Relaxed structures from a DFT study of Au on Cu's site at the 1/2⟨110⟩ 60° dislocation in Cu (Fm-3m)

They can include metastable forms and reference structures, such as a clean host or a free molecule. Learned potentials proposed many of the starting structures, and made any amorphous part.

The defect in the dipole's cell (AuCu629), relaxed in PBEsol with the first 423 atoms held:
630
Lattice="38.3183 0 -0.6299 1.134 24.7042 0.6525 0 0 7.559" pbc="T T T"
Cu 37.302 9.267 -0.253
Cu 19.851 2.97 -0.183
Cu 34.447 11.239 -0.177
Cu 31.819 0.883 -0.057
Cu 24.316 2.868 -0.147
Cu 28.772 2.868 -0.083
Cu 25.798 4.902 -0.086
Cu 21.376 4.965 -0.121
Cu 16.905 5.121 -0.135
Cu 22.924 6.986 -0.073
Cu 27.272 6.958 -0.053
Cu 31.613 7.018 -0.056
Cu 18.603 7.118 -0.092
Cu 35.933 7.139 -0.117
Cu 33.022 9.123 -0.106
Cu 36.321 1.027 0.007
Cu 33.232 2.956 -0.027
Cu 37.722 3.107 0.033
Cu 30.205 4.933 -0.049
Cu 34.618 5.036 -0.019
Cu 1.882 7.311 0.271
Cu 34.638 21.572 0.59
Cu 36.044 23.65 0.636
Cu 2.519 1.179 0.718
Cu 0.779 5.183 0.729
Cu 37.773 19.651 0.664
Cu 39.147 21.733 0.676
Cu 3.948 3.23 0.837
Cu 36.519 17.538 0.844
Cu 7.054 1.239 0.867
Cu 38.01 13.446 0.908
Cu 16.083 1.089 0.986
Cu 11.574 1.232 0.953
Cu 8.514 3.272 1.002
Cu 5.376 5.264 1.049
Cu 36.582 11.314 0.997
Cu 35.155 15.408 1.004
Cu 22.087 2.905 1.091
Cu 26.544 2.857 1.143
Cu 17.604 3.058 1.067
Cu 13.071 3.241 1.051
Cu 19.151 5.034 1.129
Cu 14.624 5.216 1.125
Cu 9.965 5.306 1.124
Cu 38.073 7.225 1.056
Cu 35.164 9.186 1.094
Cu 33.741 13.292 1.095
Cu 29.57 0.842 1.157
Cu 34.068 0.947 1.237
Cu 31.001 2.902 1.207
Cu 23.59 4.921 1.154
Cu 28.002 4.907 1.194
Cu 32.408 4.977 1.225
Cu 20.756 7.04 1.176
Cu 25.098 6.959 1.198
Cu 29.444 6.98 1.209
Cu 33.777 7.071 1.185
Cu 16.478 7.215 1.163
Cu 8.213 7.37 1.197
Cu 12.332 7.409 1.169
Cu 30.876 9.075 1.191
Cu 13.807 9.441 1.219
Cu 9.595 9.493 1.25
Cu 32.311 11.181 1.15
Cu 35.471 3.026 1.258
Cu 36.843 5.107 1.274
Cu 5.38 9.435 1.33
Cu 6.79 11.538 1.327
Cu 15.279 11.455 1.26
Cu 11.032 11.574 1.276
Cu 8.23 13.638 1.325
Cu 12.496 13.624 1.302
Cu 9.696 15.72 1.333
Cu 13.987 15.659 1.337
Cu 6.839 17.767 1.347
Cu 3.883 19.775 1.335
Cu 2.234 23.81 1.326
Cu 4.005 7.338 1.35
Cu 2.533 11.462 1.442
Cu 3.964 13.57 1.393
Cu 1.111 15.571 1.445
Cu 5.401 15.675 1.358
Cu 2.503 17.683 1.365
Cu 11.186 17.778 1.36
Cu 8.288 19.837 1.367
Cu 12.703 19.811 1.406
Cu 5.296 21.849 1.355
Cu 9.753 21.882 1.421
Cu 6.732 23.905 1.412
Cu 1.119 9.351 1.524
Cu 14.21 21.822 1.469
Cu 15.713 23.815 1.548
Cu 11.227 23.913 1.505
Cu 0.26 1.11 1.93
Cu 35.528 19.575 1.856
Cu 36.899 21.653 1.904
Cu 33.785 23.576 1.852
Cu 38.3 23.733 1.927
Cu 1.669 3.186 1.986
Cu 38.663 17.619 2.031
Cu 4.785 1.219 2.052
Cu 9.318 1.248 2.18
Cu 13.827 1.177 2.232
Cu 6.231 3.251 2.2
Cu 3.078 5.236 2.17
Cu 38.716 11.397 2.162
Cu 37.29 15.494 2.156
Cu 34.39 17.446 2.242
Cu 19.851 2.97 2.336
Cu 15.343 3.156 2.32
Cu 10.794 3.279 2.294
Cu 37.302 9.267 2.267
Cu 34.447 11.239 2.343
Cu 35.876 13.363 2.262
Cu 24.316 2.868 2.373
Cu 28.772 2.868 2.437
Cu 25.798 4.902 2.434
Cu 21.376 4.965 2.399
Cu 16.905 5.121 2.384
Cu 7.662 5.286 2.365
Cu 12.299 5.29 2.387
Cu 22.924 6.986 2.447
Cu 18.603 7.118 2.427
Cu 35.933 7.139 2.403
Cu 14.389 7.326 2.424
Cu 10.282 7.41 2.438
Cu 33.022 9.123 2.414
Cu 31.819 0.883 2.463
Cu 36.321 1.027 2.526
Cu 33.232 2.956 2.492
Cu 30.205 4.933 2.47
Cu 34.618 5.036 2.501
Cu 27.272 6.958 2.466
Cu 31.613 7.018 2.463
Cu 6.117 7.343 2.503
Cu 15.915 9.339 2.473
Cu 7.49 9.461 2.54
Cu 11.7 9.499 2.49
Cu 13.156 11.537 2.525
Cu 37.722 3.107 2.552
Cu 4.665 11.505 2.634
Cu 8.911 11.566 2.556
Cu 6.098 13.609 2.611
Cu 10.362 13.648 2.569
Cu 7.548 15.706 2.6
Cu 11.843 15.705 2.593
Cu 4.669 17.732 2.61
Cu 13.359 17.744 2.632
Cu 9.011 17.784 2.611
Cu 1.675 19.72 2.579
Cu 6.086 19.815 2.609
Cu 10.493 19.836 2.647
Cu 3.066 21.799 2.589
Cu 7.524 21.876 2.647
Cu 4.482 23.87 2.623
Cu 3.256 9.406 2.669
Cu 1.828 13.517 2.715
Cu 3.254 15.63 2.651
Cu 11.98 21.866 2.709
Cu 8.982 23.918 2.724
Cu 1.882 7.311 2.79
Cu 13.468 23.881 2.791
Cu 34.638 21.572 3.11
Cu 2.519 1.179 3.238
Cu 0.779 5.183 3.249
Cu 37.773 19.651 3.183
Cu 39.147 21.733 3.195
Cu 36.044 23.65 3.156
Cu 7.054 1.239 3.387
Cu 3.948 3.23 3.357
Cu 38.01 13.446 3.427
Cu 36.519 17.538 3.364
Cu 16.083 1.089 3.505
Cu 11.574 1.232 3.472
Cu 8.514 3.272 3.521
Cu 36.582 11.314 3.517
Cu 35.155 15.408 3.524
Cu 22.087 2.905 3.61
Cu 17.604 3.058 3.587
Cu 13.071 3.241 3.571
Cu 19.151 5.034 3.649
Cu 14.624 5.216 3.644
Cu 5.376 5.264 3.569
Cu 9.965 5.306 3.644
Cu 38.073 7.225 3.576
Cu 35.164 9.186 3.614
Cu 33.741 13.292 3.615
Cu 29.57 0.842 3.676
Cu 26.544 2.857 3.662
Cu 31.001 2.902 3.727
Cu 23.59 4.921 3.674
Cu 28.002 4.907 3.713
Cu 32.408 4.977 3.744
Cu 20.756 7.04 3.696
Cu 25.098 6.959 3.718
Cu 29.444 6.98 3.729
Cu 33.777 7.071 3.705
Cu 16.478 7.215 3.683
Cu 8.213 7.37 3.717
Cu 12.332 7.409 3.689
Cu 30.876 9.075 3.711
Cu 13.807 9.441 3.739
Cu 32.311 11.181 3.669
Cu 34.068 0.947 3.757
Cu 35.471 3.026 3.777
Cu 36.843 5.107 3.793
Cu 5.38 9.435 3.849
Cu 9.595 9.493 3.769
Cu 6.79 11.538 3.847
Cu 15.279 11.455 3.779
Cu 11.032 11.574 3.796
Cu 8.23 13.638 3.844
Cu 12.496 13.624 3.822
Cu 2.234 23.81 3.846
Cu 4.005 7.338 3.87
Cu 3.964 13.57 3.913
Cu 5.401 15.675 3.878
Cu 9.696 15.72 3.853
Cu 13.987 15.659 3.857
Cu 2.503 17.683 3.885
Cu 6.839 17.767 3.866
Cu 11.186 17.778 3.88
Cu 3.883 19.775 3.854
Cu 8.288 19.837 3.887
Cu 12.703 19.811 3.925
Cu 5.296 21.849 3.875
Cu 9.753 21.882 3.941
Cu 6.732 23.905 3.932
Cu 1.119 9.351 4.043
Cu 2.533 11.462 3.961
Cu 1.111 15.571 3.965
Cu 14.21 21.822 3.989
Cu 11.227 23.913 4.024
Cu 15.713 23.815 4.068
Cu 0.26 1.11 4.449
Cu 35.528 19.575 4.376
Cu 36.899 21.653 4.424
Cu 33.785 23.576 4.372
Cu 38.3 23.733 4.447
Cu 1.669 3.186 4.505
Cu 38.663 17.619 4.55
Cu 4.785 1.219 4.571
Cu 9.318 1.248 4.7
Cu 6.231 3.251 4.719
Cu 3.078 5.236 4.69
Cu 38.716 11.397 4.681
Cu 37.29 15.494 4.676
Cu 13.827 1.177 4.751
Cu 15.343 3.156 4.84
Cu 10.794 3.279 4.814
Cu 37.302 9.267 4.786
Cu 35.876 13.363 4.781
Cu 34.39 17.446 4.762
Cu 24.316 2.868 4.892
Cu 19.851 2.97 4.856
Cu 21.376 4.965 4.919
Cu 16.905 5.121 4.904
Cu 7.662 5.286 4.885
Cu 12.299 5.29 4.907
Cu 18.603 7.118 4.947
Cu 35.933 7.139 4.922
Cu 14.389 7.326 4.943
Cu 33.022 9.123 4.934
Cu 34.447 11.239 4.862
Cu 31.819 0.883 4.982
Cu 36.321 1.027 5.046
Cu 28.772 2.868 4.956
Cu 33.232 2.956 5.012
Cu 25.798 4.902 4.953
Cu 30.205 4.933 4.99
Cu 34.618 5.036 5.02
Cu 22.924 6.986 4.966
Cu 27.272 6.958 4.986
Cu 31.613 7.018 4.983
Cu 6.117 7.343 5.022
Cu 10.282 7.41 4.958
Cu 15.915 9.339 4.992
Cu 11.7 9.499 5.01
Cu 13.156 11.537 5.045
Cu 37.722 3.107 5.072
Cu 7.49 9.461 5.06
Cu 8.911 11.566 5.076
Cu 6.098 13.609 5.131
Cu 10.362 13.648 5.089
Cu 7.548 15.706 5.12
Cu 11.843 15.705 5.113
Cu 4.669 17.732 5.129
Cu 9.011 17.784 5.13
Cu 1.675 19.72 5.099
Cu 6.086 19.815 5.129
Cu 3.066 21.799 5.109
Cu 4.482 23.87 5.142
Cu 3.256 9.406 5.188
Cu 4.665 11.505 5.153
Cu 1.828 13.517 5.234
Cu 3.254 15.63 5.17
Cu 13.359 17.744 5.151
Cu 10.493 19.836 5.167
Cu 7.524 21.876 5.167
Cu 11.98 21.866 5.229
Cu 8.982 23.918 5.244
Cu 1.882 7.311 5.31
Cu 13.468 23.881 5.311
Cu 34.638 21.571 5.63
Cu 37.773 19.651 5.703
Cu 39.147 21.733 5.715
Cu 36.044 23.65 5.675
Cu 2.519 1.179 5.758
Cu 0.779 5.183 5.768
Cu 7.054 1.239 5.907
Cu 3.948 3.23 5.877
Cu 38.01 13.446 5.947
Cu 36.519 17.538 5.883
Cu 16.083 1.089 6.025
Cu 11.574 1.232 5.992
Cu 8.514 3.272 6.041
Cu 36.582 11.314 6.036
Cu 35.155 15.408 6.043
Cu 22.087 2.905 6.13
Cu 17.604 3.058 6.107
Cu 13.071 3.241 6.09
Cu 5.376 5.264 6.088
Cu 38.073 7.225 6.096
Cu 35.164 9.186 6.133
Cu 33.741 13.292 6.134
Cu 29.57 0.842 6.196
Cu 26.544 2.857 6.182
Cu 31.001 2.902 6.247
Cu 23.59 4.921 6.194
Cu 28.002 4.907 6.233
Cu 19.151 5.034 6.168
Cu 14.624 5.216 6.164
Cu 9.965 5.306 6.164
Cu 20.756 7.04 6.215
Cu 25.098 6.959 6.237
Cu 29.444 6.98 6.249
Cu 33.777 7.071 6.224
Cu 16.478 7.215 6.202
Cu 8.213 7.37 6.236
Cu 12.332 7.409 6.209
Cu 30.876 9.075 6.231
Cu 32.311 11.181 6.189
Cu 34.068 0.947 6.277
Cu 35.471 3.026 6.297
Cu 32.408 4.977 6.264
Cu 36.843 5.107 6.313
Cu 13.807 9.441 6.258
Cu 9.595 9.493 6.289
Cu 15.279 11.455 6.299
Cu 11.032 11.574 6.316
Cu 12.496 13.624 6.342
Cu 4.005 7.338 6.389
Cu 5.38 9.435 6.369
Cu 6.79 11.538 6.367
Cu 3.964 13.57 6.433
Cu 8.23 13.638 6.364
Cu 5.401 15.675 6.397
Cu 9.696 15.72 6.373
Cu 13.987 15.659 6.377
Cu 2.503 17.683 6.404
Cu 6.839 17.767 6.386
Cu 11.186 17.778 6.4
Cu 3.883 19.775 6.374
Cu 8.288 19.837 6.406
Cu 12.703 19.811 6.445
Cu 5.296 21.849 6.395
Cu 2.234 23.81 6.365
Cu 2.533 11.462 6.481
Cu 1.111 15.571 6.484
Cu 14.21 21.822 6.509
Cu 9.753 21.882 6.461
Cu 6.732 23.905 6.452
Cu 11.227 23.913 6.544
Cu 1.119 9.351 6.563
Cu 15.713 23.815 6.588
Cu 35.528 19.575 6.895
Cu 36.899 21.653 6.944
Cu 33.785 23.576 6.892
Cu 0.26 1.11 6.969
Cu 1.669 3.186 7.025
Cu 38.3 23.733 6.966
Cu 4.785 1.219 7.091
Cu 38.663 17.619 7.07
Cu 9.318 1.248 7.22
Cu 6.231 3.251 7.239
Cu 3.078 5.236 7.209
Cu 38.716 11.397 7.201
Cu 37.29 15.494 7.196
Cu 13.827 1.177 7.271
Cu 10.794 3.279 7.334
Cu 35.876 13.363 7.301
Cu 34.39 17.446 7.281
Cu 15.343 3.156 7.359
Cu 7.662 5.286 7.405
Cu 12.299 5.29 7.426
Cu 6.117 7.343 7.542
Cu 14.389 7.326 7.463
Cu 10.282 7.41 7.478
Cu 15.915 9.339 7.512
Cu 11.7 9.499 7.53
Cu 7.49 9.461 7.58
Cu 13.156 11.537 7.565
Cu 8.911 11.566 7.595
Cu 10.362 13.648 7.61
Cu 7.548 15.706 7.64
Cu 11.843 15.705 7.633
Cu 4.669 17.732 7.649
Cu 1.675 19.72 7.619
Cu 6.086 19.815 7.648
Cu 3.066 21.799 7.628
Cu 3.256 9.406 7.708
Cu 4.665 11.505 7.673
Cu 6.098 13.609 7.651
Cu 3.254 15.63 7.69
Cu 13.359 17.744 7.671
Cu 9.011 17.784 7.651
Cu 10.493 19.836 7.686
Cu 7.524 21.876 7.688
Cu 11.98 21.866 7.75
Cu 4.482 23.87 7.662
Cu 1.828 13.517 7.754
Cu 8.982 23.918 7.763
Cu 13.468 23.881 7.83
Cu 18.336 0.993 -0.263
Cu 27.323 0.826 -0.156
Cu 22.831 0.855 -0.229
Cu 30.177 11.137 -0.064
Cu 31.61 13.242 -0.092
Cu 24.434 9.024 -0.037
Cu 28.73 9.037 -0.048
Cu 20.151 9.133 -0.045
Cu 25.913 11.082 -0.017
Cu 21.644 11.152 -0.004
Cu 23.115 13.173 0.031
Cu 27.364 13.169 -0.008
Cu 28.786 15.281 0.004
Cu 30.17 17.398 0.032
Cu 24.582 15.19 0.077
Cu 26.053 17.317 0.149
Cu 21.782 17.385 0.172
Cu 24.032 19.543 0.21
Cu 28.651 19.457 0.195
Cu 25.536 21.486 0.27
Cu 22.47 23.563 0.325
Cu 33.241 19.516 0.432
Cu 30.081 21.493 0.376
Cu 26.997 23.503 0.388
Cu 31.524 23.529 0.524
Cu 20.584 0.914 1.008
Cu 25.076 0.827 1.061
Cu 26.583 9.017 1.222
Cu 22.288 9.065 1.22
Cu 18.027 9.229 1.212
Cu 28.046 11.101 1.225
Cu 29.485 13.205 1.217
Cu 30.898 15.308 1.208
Cu 32.275 17.403 1.167
Cu 23.779 11.099 1.254
Cu 19.519 11.244 1.256
Cu 25.245 13.147 1.279
Cu 20.993 13.26 1.294
Cu 16.749 13.466 1.3
Cu 26.69 15.233 1.304
Cu 22.461 15.282 1.333
Cu 18.231 15.478 1.344
Cu 23.918 17.355 1.422
Cu 28.091 17.371 1.358
Cu 19.743 17.494 1.405
Cu 15.513 17.685 1.383
Cu 26.358 19.445 1.434
Cu 21.697 19.518 1.437
Cu 17.15 19.688 1.428
Cu 30.94 19.483 1.525
Cu 23.229 21.521 1.511
Cu 18.699 21.66 1.49
Cu 27.803 21.476 1.566
Cu 24.733 23.514 1.612
Cu 20.216 23.633 1.571
Cu 32.364 21.517 1.748
Cu 29.257 23.507 1.706
Cu 22.832 0.856 2.29
Cu 18.336 0.993 2.257
Cu 27.322 0.824 2.364
Cu 31.609 13.242 2.428
Cu 33.021 15.343 2.382
Cu 24.434 9.024 2.483
Cu 28.73 9.037 2.472
Cu 20.152 9.136 2.474
Cu 25.914 11.082 2.504
Cu 30.177 11.137 2.456
Cu 21.647 11.16 2.515
Cu 17.398 11.349 2.517
Cu 23.118 13.192 2.547
Cu 27.369 13.165 2.513
Cu 28.794 15.276 2.524
Cu 18.871 13.36 2.557
Cu 14.625 13.56 2.56
Cu 24.576 15.24 2.576
Cu 20.348 15.371 2.599
Cu 16.113 15.58 2.601
Cu 26.002 17.333 2.628
Cu 30.177 17.398 2.552
Cu 21.837 17.394 2.653
Cu 17.643 17.599 2.651
Cu 24.026 19.481 2.69
Cu 28.659 19.463 2.714
Cu 19.402 19.601 2.693
Cu 14.92 19.762 2.68
Cu 16.449 21.751 2.742
Cu 25.52 21.472 2.79
Cu 20.958 21.572 2.758
Cu 22.468 23.569 2.843
Cu 17.963 23.725 2.822
Cu 30.084 21.496 2.895
Cu 26.991 23.497 2.908
Cu 33.24 19.516 2.952
Cu 31.525 23.53 3.044
Cu 20.584 0.914 3.529
Cu 25.077 0.828 3.58
Cu 26.583 9.017 3.741
Cu 22.288 9.066 3.738
Cu 18.027 9.229 3.731
Cu 28.046 11.101 3.746
Cu 29.485 13.205 3.74
Cu 30.898 15.309 3.731
Cu 32.276 17.403 3.688
Cu 23.779 11.102 3.77
Cu 19.519 11.244 3.775
Cu 25.245 13.153 3.79
Cu 20.992 13.259 3.813
Cu 16.749 13.466 3.819
Cu 26.689 15.237 3.809
Cu 22.46 15.28 3.849
Cu 18.231 15.477 3.861
Cu 23.921 17.347 3.865
Cu 28.089 17.372 3.855
Cu 19.744 17.492 3.904
Cu 15.513 17.684 3.904
Cu 26.362 19.445 3.948
Cu 21.7 19.517 3.949
Cu 17.149 19.687 3.949
Cu 30.94 19.483 4.046
Cu 23.225 21.531 4.016
Cu 18.699 21.659 4.012
Cu 27.806 21.476 4.084
Cu 24.733 23.516 4.13
Cu 20.216 23.632 4.094
Cu 29.258 23.507 4.225
Cu 32.364 21.518 4.268
Cu 22.831 0.855 4.809
Cu 18.336 0.993 4.777
Cu 27.324 0.826 4.884
Cu 31.61 13.242 4.948
Cu 33.022 15.343 4.902
Cu 24.434 9.025 5.002
Cu 28.731 9.037 4.992
Cu 20.151 9.134 4.994
Cu 25.913 11.083 5.022
Cu 30.178 11.137 4.976
Cu 21.645 11.153 5.034
Cu 17.396 11.346 5.036
Cu 27.364 13.17 5.032
Cu 28.786 15.282 5.044
Cu 23.115 13.177 5.064
Cu 18.866 13.354 5.076
Cu 14.625 13.56 5.08
Cu 24.58 15.202 5.076
Cu 20.336 15.358 5.116
Cu 16.114 15.58 5.121
Cu 26.051 17.314 5.107
Cu 21.782 17.376 5.133
Cu 30.17 17.399 5.072
Cu 17.649 17.598 5.171
Cu 28.652 19.458 5.234
Cu 19.407 19.593 5.211
Cu 24.036 19.555 5.167
Cu 14.919 19.762 5.2
Cu 25.54 21.488 5.31
Cu 20.963 21.565 5.279
Cu 16.449 21.751 5.262
Cu 17.963 23.725 5.342
Cu 30.082 21.494 5.415
Cu 26.998 23.503 5.428
Cu 22.469 23.565 5.365
Cu 33.24 19.515 5.472
Cu 31.524 23.529 5.563
Cu 20.584 0.913 6.049
Cu 25.077 0.829 6.1
Cu 30.896 15.309 6.249
Cu 32.274 17.403 6.207
Cu 26.583 9.017 6.261
Cu 22.288 9.063 6.259
Cu 18.026 9.227 6.251
Cu 23.777 11.098 6.291
Cu 28.045 11.102 6.265
Cu 19.516 11.239 6.295
Cu 25.242 13.147 6.312
Cu 20.986 13.246 6.333
Cu 29.484 13.206 6.258
Cu 16.748 13.466 6.339
Cu 26.682 15.237 6.336
Cu 22.439 15.236 6.37
Cu 18.23 15.476 6.382
Au 23.918 17.379 6.424
Cu 28.081 17.372 6.386
Cu 19.749 17.488 6.434
Cu 15.514 17.684 6.423
Cu 26.355 19.432 6.469
Cu 21.698 19.504 6.471
Cu 17.15 19.687 6.468
Cu 23.23 21.521 6.544
Cu 18.7 21.657 6.531
Cu 30.937 19.482 6.566
Cu 27.803 21.473 6.604
Cu 24.733 23.516 6.65
Cu 20.216 23.631 6.612
Cu 29.258 23.506 6.745
Cu 32.363 21.517 6.787
Cu 33.022 15.343 7.421
Cu 17.397 11.347 7.556
Cu 18.867 13.355 7.597
Cu 14.625 13.56 7.6
Cu 20.338 15.361 7.641
Cu 16.115 15.58 7.641
Cu 17.649 17.598 7.69
Cu 19.407 19.593 7.732
Cu 14.919 19.762 7.72
Cu 20.963 21.566 7.796
Cu 16.449 21.751 7.782
Cu 17.963 23.726 7.861
